Relaxed structures: P42/nmc ZrO2(001) on I-43d Sc4C3(100)

4 cells of ZrO2(001) on 1 of Sc4C3(100), with [010] along [001]; the film is strained by +0.0% and +0.0% in the plane and +0.1% along its normal. The learned potential PET-MAD placed the film on the substrate, for up to three pairs of terminations. DFT then relaxed up to 6 Å on each side of the interface, with the rest of the substrate held and the rest of the film rigid, and the same atoms of each slab alone.

The strained slab of P42/nmc ZrO2(001) alone (56 O and 28 Zr atoms), relaxed in r2SCAN+rVV10:
84
Lattice="7.1939 0 0 0 7.1939 0 0 0 30.72" pbc="T T F"
O 5.918 1.96 6.543
O 5.918 5.557 6.543
O 2.322 1.43 6.556
O 2.321 5.027 6.555
Zr 5.918 0.196 7.467
Zr 2.322 3.189 7.489
Zr 5.918 3.793 7.466
Zr 2.322 6.786 7.488
O 0.523 3.515 8.397
O 4.12 3.516 8.396
O 0.524 7.113 8.396
O 4.119 7.112 8.397
O 5.918 1.571 9.205
O 2.321 1.748 9.211
O 5.918 5.169 9.204
O 2.321 5.343 9.211
Zr 0.529 1.435 10.16
Zr 4.116 1.435 10.161
Zr 0.529 5.032 10.161
Zr 4.116 5.032 10.16
O 0.516 3.251 11.159
O 4.116 3.251 11.159
O 0.516 6.848 11.158
O 4.116 6.848 11.159
O 2.316 1.432 11.757
O 5.912 1.44 11.761
O 2.316 5.029 11.756
O 5.913 5.037 11.761
Zr 2.323 3.234 12.772
Zr 5.92 3.234 12.772
Zr 2.323 6.831 12.772
Zr 5.92 6.831 12.772
O 0.525 3.234 13.812
O 4.122 3.234 13.812
O 0.525 6.831 13.812
O 4.122 6.831 13.812
O 2.325 1.436 14.337
O 5.922 1.436 14.337
O 2.325 5.032 14.337
O 5.922 5.032 14.337
Zr 0.525 1.434 15.377
Zr 4.122 1.434 15.377
Zr 0.525 5.031 15.377
Zr 4.122 5.031 15.377
O 0.524 3.233 16.417
O 4.121 3.233 16.417
O 0.524 6.83 16.417
O 4.121 6.83 16.417
O 2.32 1.434 16.941
O 5.917 1.434 16.941
O 2.32 5.031 16.941
O 5.917 5.031 16.941
Zr 2.323 3.234 17.981
Zr 5.92 3.234 17.981
Zr 2.323 6.831 17.981
Zr 5.92 6.831 17.981
O 0.525 3.236 18.988
O 4.122 3.236 18.988
O 0.525 6.833 18.988
O 4.122 6.833 18.988
O 2.322 1.435 19.596
O 5.919 1.435 19.596
O 2.322 5.032 19.596
O 5.919 5.032 19.596
Zr 0.522 1.429 20.6
Zr 4.119 1.429 20.6
Zr 0.522 5.026 20.6
Zr 4.119 5.026 20.6
O 0.539 3.229 21.57
O 4.136 3.229 21.57
O 0.539 6.826 21.57
O 4.136 6.826 21.57
O 2.344 1.428 22.305
O 5.94 1.428 22.305
O 2.344 5.025 22.305
O 5.94 5.025 22.305
Zr 2.345 3.227 23.24
Zr 5.942 3.227 23.24
Zr 2.345 6.824 23.24
Zr 5.942 6.824 23.24
O 0.546 3.23 24.187
O 4.143 3.23 24.187
O 0.546 6.827 24.187
O 4.143 6.827 24.187
